Relaxed structures: P63mc ZnO(0001)A on R-3m Al4C3(0001)

4 cells of ZnO(0001)A on 4 of Al4C3(0001), with [1-210] along [1-210]; the film is strained by +3.0% and +3.0% in the plane and −3.3% along its normal. The learned potential PET-MAD placed the film on the substrate, for up to three pairs of terminations. DFT then relaxed up to 6 Å on each side of the interface, with the rest of the substrate held and the rest of the film rigid, and the same atoms of each slab alone.

The interface (48 Al, 36 C, 36 O and 36 Zn atoms), relaxed in r2SCAN+rVV10:
156
Lattice="6.6608 0 0 -3.3304 5.7685 0 0 0 60.48" pbc="T T F"
Al -0.002 1.918 7.208
Al 3.329 1.918 7.208
Al -1.667 4.802 7.208
Al 1.663 4.802 7.208
C 1.663 2.879 7.445
C 4.994 2.879 7.445
C -0.002 5.763 7.445
C 3.329 5.763 7.445
Al -1.663 2.881 9.386
Al 1.667 2.881 9.386
Al -3.329 5.765 9.386
Al 0.002 5.765 9.386
C 0 1.919 10.393
C 3.33 1.919 10.393
C -1.665 4.804 10.393
C 1.665 4.804 10.393
Al 1.667 0.957 11.375
Al 4.997 0.957 11.375
Al 0.001 3.841 11.375
Al 3.332 3.841 11.375
C 1.665 0.961 13.284
C 4.996 0.961 13.284
C 0 3.846 13.284
C 3.33 3.846 13.284
Al 0 1.923 13.621
Al 3.33 1.923 13.621
Al -1.665 4.807 13.621
Al 1.665 4.807 13.621
Al 1.665 0.961 15.44
Al 4.996 0.961 15.44
Al 0 3.846 15.44
Al 3.33 3.846 15.44
C 0 1.923 15.777
C 3.33 1.923 15.777
C -1.665 4.807 15.777
C 1.665 4.807 15.777
Al 0 1.923 17.689
Al 3.33 1.923 17.689
Al -1.665 4.807 17.689
Al 1.665 4.807 17.689
C 1.665 0.961 18.68
C 4.996 0.961 18.68
C 0 3.846 18.68
C 3.33 3.846 18.68
Al 0 0 19.671
Al 3.33 0 19.671
Al -1.665 2.884 19.671
Al 1.665 2.884 19.671
C 0 0 21.583
C 3.33 0 21.583
C -1.665 2.884 21.583
C 1.665 2.884 21.583
Al 1.665 0.961 21.921
Al 4.996 0.961 21.921
Al 0 3.846 21.921
Al 3.33 3.846 21.921
Al 0 0 23.739
Al 3.33 0 23.739
Al -1.665 2.884 23.739
Al 1.665 2.884 23.739
C 1.665 0.961 24.076
C 4.996 0.961 24.076
C 0 3.846 24.076
C 3.33 3.846 24.076
Al 1.681 0.954 25.998
Al 4.979 0.953 25.998
Al 3.331 3.846 25.971
Al 0 3.865 25.998
C 3.33 0.001 27.026
C 1.68 2.895 26.96
C 4.98 2.895 26.96
C 3.33 5.752 26.959
Al -0.001 1.925 27.934
Al 3.33 1.987 27.994
Al -1.719 4.778 27.994
Al 1.72 4.778 27.992
C -0.001 1.926 29.801
C 3.33 1.94 29.92
C -1.678 4.803 29.92
C 1.679 4.802 29.918
Al 3.333 0.001 29.956
Al 0.006 0.097 30.361
Al -1.58 2.838 30.362
Al 1.586 2.835 30.362
Zn 3.333 1.863 32.042
Zn -1.609 4.84 32.042
Zn 1.614 4.84 32.04
O 1.694 2.902 32.283
O 4.97 2.902 32.284
O 3.333 5.74 32.283
O 3.333 0.002 32.569
Zn 0.002 0.051 34.266
Zn -1.621 2.863 34.267
Zn 1.625 2.863 34.267
Zn 3.333 0.003 34.54
O 3.332 1.959 34.837
O -1.692 4.794 34.837
O 1.696 4.793 34.837
O 0.002 1.926 34.861
Zn 0.002 1.926 36.835
Zn 3.333 1.926 36.835
Zn -1.663 4.811 36.835
Zn 1.667 4.811 36.835
O 0.002 0.003 37.358
O 3.332 0.003 37.358
O -1.663 2.888 37.358
O 1.667 2.888 37.358
Zn 0.002 0.004 39.351
Zn 3.332 0.004 39.351
Zn -1.663 2.888 39.351
Zn 1.667 2.888 39.351
O 0.002 1.926 39.874
O 3.332 1.926 39.874
O -1.663 4.811 39.874
O 1.667 4.811 39.874
Zn 0.002 1.926 41.867
Zn 3.333 1.926 41.867
Zn -1.663 4.811 41.867
Zn 1.667 4.811 41.867
O 0.002 0.003 42.39
O 3.332 0.003 42.39
O -1.663 2.888 42.39
O 1.667 2.888 42.39
Zn 0.002 0.004 44.383
Zn 3.332 0.004 44.383
Zn -1.663 2.888 44.383
Zn 1.667 2.888 44.383
O 0.002 1.926 44.906
O 3.332 1.926 44.906
O -1.663 4.811 44.906
O 1.667 4.811 44.906
Zn 0.002 1.926 46.898
Zn 3.333 1.926 46.898
Zn -1.663 4.811 46.898
Zn 1.667 4.811 46.898
O 0.002 0.003 47.422
O 3.332 0.003 47.422
O -1.663 2.888 47.422
O 1.667 2.888 47.422
Zn 0.002 0.036 49.414
Zn 3.332 0.004 49.371
Zn -1.635 2.873 49.414
Zn 1.641 2.871 49.413
O 3.332 1.928 49.881
O -1.665 4.812 49.88
O 1.667 4.811 49.879
O 0.002 1.928 50.115
Zn 3.333 1.787 51.836
Zn -1.543 4.888 51.834
Zn 1.537 4.882 51.833
Zn 0 1.929 52.156
O 3.328 0.007 52.433
O 1.769 2.951 52.528
O 4.891 2.953 52.527
O 3.327 5.655 52.528
Zn 3.33 3.853 53.302

The strained slab of P63mc ZnO(0001)A alone (36 O and 36 Zn atoms), relaxed in r2SCAN+rVV10:
72
Lattice="6.6608 0 0 -3.3304 5.7685 0 0 0 34.56" pbc="T T F"
Zn 3.335 1.956 6.703
Zn -1.683 4.803 6.703
Zn 1.689 4.804 6.703
O 3.334 0.009 6.875
O 1.747 2.938 6.906
O 4.924 2.937 6.906
O 3.333 5.687 6.907
Zn 0.003 0.059 8.849
Zn -1.615 2.863 8.847
Zn 1.621 2.862 8.848
Zn 3.333 0.006 8.982
O 3.334 1.926 9.42
O -1.659 4.814 9.42
O 1.665 4.814 9.42
O 0.003 1.928 9.464
Zn 0.003 1.925 11.415
Zn 3.333 1.925 11.415
Zn -1.662 4.81 11.415
Zn 1.668 4.81 11.415
O 0.003 0.002 11.938
O 3.333 0.002 11.938
O -1.663 2.887 11.938
O 1.668 2.887 11.938
Zn 0.003 0.003 13.931
Zn 3.333 0.003 13.931
Zn -1.662 2.887 13.931
Zn 1.668 2.887 13.931
O 0.002 1.925 14.454
O 3.333 1.925 14.454
O -1.663 4.81 14.454
O 1.668 4.81 14.454
Zn 0.003 1.925 16.447
Zn 3.333 1.925 16.447
Zn -1.662 4.81 16.447
Zn 1.668 4.81 16.447
O 0.003 0.002 16.97
O 3.333 0.002 16.97
O -1.663 2.887 16.97
O 1.668 2.887 16.97
Zn 0.003 0.003 18.963
Zn 3.333 0.003 18.963
Zn -1.662 2.887 18.963
Zn 1.668 2.887 18.963
O 0.002 1.925 19.486
O 3.333 1.925 19.486
O -1.663 4.81 19.486
O 1.668 4.81 19.486
Zn 0.003 1.925 21.479
Zn 3.333 1.925 21.479
Zn -1.662 4.81 21.479
Zn 1.668 4.81 21.479
O 0.003 0.002 22.002
O 3.333 0.002 22.002
O -1.663 2.887 22.002
O 1.668 2.887 22.002
Zn 0.003 0.035 23.994
Zn 3.333 0.003 23.952
Zn -1.634 2.872 23.994
Zn 1.641 2.87 23.994
O 3.333 1.927 24.461
O -1.665 4.811 24.46
O 1.668 4.81 24.46
O 0.003 1.927 24.695
Zn 3.334 1.786 26.416
Zn -1.542 4.887 26.415
Zn 1.538 4.881 26.413
Zn 0 1.928 26.736
O 3.329 0.006 27.014
O 1.77 2.95 27.109
O 4.891 2.952 27.107
O 3.327 5.654 27.108
Zn 3.331 3.852 27.882

The interface (48 Al, 36 C, 36 O and 36 Zn atoms), relaxed in r2SCAN+rVV10:
156
Lattice="6.6608 0 0 -3.3304 5.7685 0 0 0 60.48" pbc="T T F"
Al -0.002 1.918 7.431
Al 3.329 1.918 7.431
Al -1.667 4.802 7.431
Al 1.663 4.802 7.431
C 1.663 2.879 7.668
C 4.994 2.879 7.668
C -0.002 5.763 7.668
C 3.329 5.763 7.668
Al -1.663 2.881 9.61
Al 1.667 2.881 9.61
Al -3.329 5.765 9.61
Al 0.002 5.765 9.61
C 0 1.919 10.617
C 3.33 1.919 10.617
C -1.665 4.804 10.617
C 1.665 4.804 10.617
Al 1.667 0.957 11.598
Al 4.997 0.957 11.598
Al 0.001 3.841 11.598
Al 3.332 3.841 11.598
C 1.665 0.961 13.507
C 4.996 0.961 13.507
C 0 3.846 13.507
C 3.33 3.846 13.507
Al 0 1.923 13.845
Al 3.33 1.923 13.845
Al -1.665 4.807 13.845
Al 1.665 4.807 13.845
Al 1.665 0.961 15.663
Al 4.996 0.961 15.663
Al 0 3.846 15.663
Al 3.33 3.846 15.663
C 0 1.923 16
C 3.33 1.923 16
C -1.665 4.807 16
C 1.665 4.807 16
Al 0 1.923 17.912
Al 3.33 1.923 17.912
Al -1.665 4.807 17.912
Al 1.665 4.807 17.912
C 1.665 0.961 18.904
C 4.996 0.961 18.904
C 0 3.846 18.904
C 3.33 3.846 18.904
Al 0 0 19.895
Al 3.33 0 19.895
Al -1.665 2.884 19.895
Al 1.665 2.884 19.895
C 0 0 21.807
C 3.33 0 21.807
C -1.665 2.884 21.807
C 1.665 2.884 21.807
Al 1.665 0.961 22.144
Al 4.996 0.961 22.144
Al 0 3.846 22.144
Al 3.33 3.846 22.144
Al 0 0 23.963
Al 3.33 0 23.963
Al -1.665 2.884 23.963
Al 1.665 2.884 23.963
C 1.665 0.961 24.3
C 4.996 0.961 24.3
C 0 3.846 24.3
C 3.33 3.846 24.3
Al 1.669 0.976 26.207
Al 4.988 0.967 26.214
Al 0.029 3.829 26.209
Al 3.32 3.837 26.207
C 3.348 0.017 27.197
C 1.669 2.883 27.23
C 4.99 2.862 27.197
C -3.315 5.761 27.21
Al -1.632 4.789 28.055
Al 0.002 1.903 28.214
Al 3.302 1.941 28.219
Al 1.684 4.817 28.213
C -1.879 4.933 29.92
C -0.076 1.988 30.139
C 1.572 4.843 30.139
C 3.269 1.96 30.222
Al 3.243 0.005 30.292
Al 4.949 2.961 30.292
Al 6.512 0.088 30.538
Al 1.576 2.937 30.575
O -1.113 4.49 31.189
O 6.634 0.018 32.429
Zn 3.338 1.921 32.442
Zn -0.148 1.999 32.538
O 1.594 2.928 32.534
Zn 1.527 4.901 32.538
Zn -1.737 4.851 33.107
O 3.316 0.107 33.174
O 4.898 2.846 33.174
Zn 1.63 2.908 35.13
Zn 3.34 0.07 35.184
Zn 4.942 2.845 35.184
Zn 6.62 0.027 35.291
O -1.691 4.825 35.49
O -0.011 1.942 35.552
O 3.253 1.971 35.615
O 1.646 4.812 35.553
Zn -0.033 1.946 37.615
Zn 3.297 1.946 37.615
Zn -1.699 4.83 37.615
Zn 1.632 4.83 37.615
O 3.297 0.022 38.138
O 6.627 0.022 38.138
O 1.632 2.907 38.138
O 4.962 2.907 38.138
Zn 3.297 0.023 40.131
Zn 6.627 0.023 40.131
Zn 1.632 2.907 40.131
Zn 4.962 2.907 40.131
O -0.034 1.946 40.654
O 3.297 1.946 40.654
O -1.699 4.83 40.654
O 1.631 4.83 40.654
Zn -0.033 1.946 42.647
Zn 3.297 1.946 42.647
Zn -1.699 4.83 42.647
Zn 1.632 4.83 42.647
O 3.297 0.022 43.17
O 6.627 0.022 43.17
O 1.632 2.907 43.17
O 4.962 2.907 43.17
Zn 3.297 0.023 45.163
Zn 6.627 0.023 45.163
Zn 1.632 2.907 45.163
Zn 4.962 2.907 45.163
O -0.034 1.946 45.686
O 3.297 1.946 45.686
O -1.699 4.83 45.686
O 1.631 4.83 45.686
Zn -0.033 1.946 47.678
Zn 3.297 1.946 47.678
Zn -1.699 4.83 47.678
Zn 1.632 4.83 47.678
O 3.297 0.022 48.202
O 6.627 0.022 48.202
O 1.632 2.907 48.202
O 4.962 2.907 48.202
Zn 6.628 0.021 50.18
Zn 3.297 0.051 50.181
Zn 1.657 2.893 50.18
Zn 4.937 2.894 50.181
O -0.035 1.93 50.73
O 3.296 1.946 50.696
O -1.713 4.839 50.737
O 1.645 4.838 50.735
Zn 3.293 1.947 52.747
Zn -0.037 2.268 52.667
Zn -1.425 4.67 52.676
Zn 1.352 4.67 52.671
O 3.295 0.059 53.168
O 1.658 2.891 53.171
O 4.928 2.891 53.166

The strained slab of P63mc ZnO(0001)A alone (36 O and 36 Zn atoms), relaxed in r2SCAN+rVV10:
72
Lattice="6.6608 0 0 -3.3304 5.7685 0 0 0 35.84" pbc="T T F"
O -0.025 3.869 7.04
Zn -0.024 2.147 8.055
Zn -1.515 4.728 8.055
Zn 1.466 4.728 8.055
O 6.635 0.022 8.416
Zn 3.306 1.944 8.674
O 3.306 0.075 8.84
O 1.687 2.879 8.841
O 4.925 2.879 8.839
Zn 6.636 0.019 10.474
Zn -1.659 2.921 10.804
Zn 1.61 2.921 10.805
Zn -0.025 5.752 10.804
O -0.025 1.895 11.247
O -1.731 4.849 11.247
O 1.681 4.849 11.247
O 3.306 1.942 11.271
Zn -0.025 1.939 13.238
Zn 3.305 1.939 13.238
Zn -1.69 4.823 13.238
Zn 1.64 4.823 13.238
O 3.305 0.016 13.761
O 6.635 0.016 13.761
O 1.64 2.9 13.761
O 4.97 2.9 13.761
Zn 3.305 0.016 15.754
Zn 6.636 0.016 15.754
Zn 1.64 2.9 15.754
Zn 4.97 2.9 15.754
O -0.026 1.939 16.277
O 3.305 1.939 16.277
O -1.691 4.823 16.277
O 1.64 4.823 16.277
Zn -0.025 1.939 18.27
Zn 3.305 1.939 18.27
Zn -1.69 4.823 18.27
Zn 1.64 4.823 18.27
O 3.305 0.016 18.793
O 6.635 0.016 18.793
O 1.64 2.9 18.793
O 4.97 2.9 18.793
Zn 3.305 0.016 20.786
Zn 6.636 0.016 20.786
Zn 1.64 2.9 20.786
Zn 4.97 2.9 20.786
O -0.026 1.939 21.309
O 3.305 1.939 21.309
O -1.691 4.823 21.309
O 1.64 4.823 21.309
Zn -0.025 1.939 23.302
Zn 3.305 1.939 23.302
Zn -1.69 4.823 23.302
Zn 1.64 4.823 23.302
O 3.305 0.016 23.825
O 6.635 0.016 23.825
O 1.64 2.9 23.825
O 4.97 2.9 23.825
Zn 3.305 0.044 25.804
Zn 6.637 0.015 25.803
Zn 1.665 2.886 25.803
Zn 4.945 2.887 25.804
O 3.304 1.94 26.319
O -0.027 1.923 26.354
O -1.705 4.832 26.36
O 1.653 4.832 26.358
Zn -0.028 2.261 28.29
Zn -1.417 4.664 28.299
Zn 1.36 4.663 28.294
Zn 3.302 1.94 28.37
O 3.303 0.052 28.791
O 1.667 2.884 28.794
O 4.936 2.884 28.789
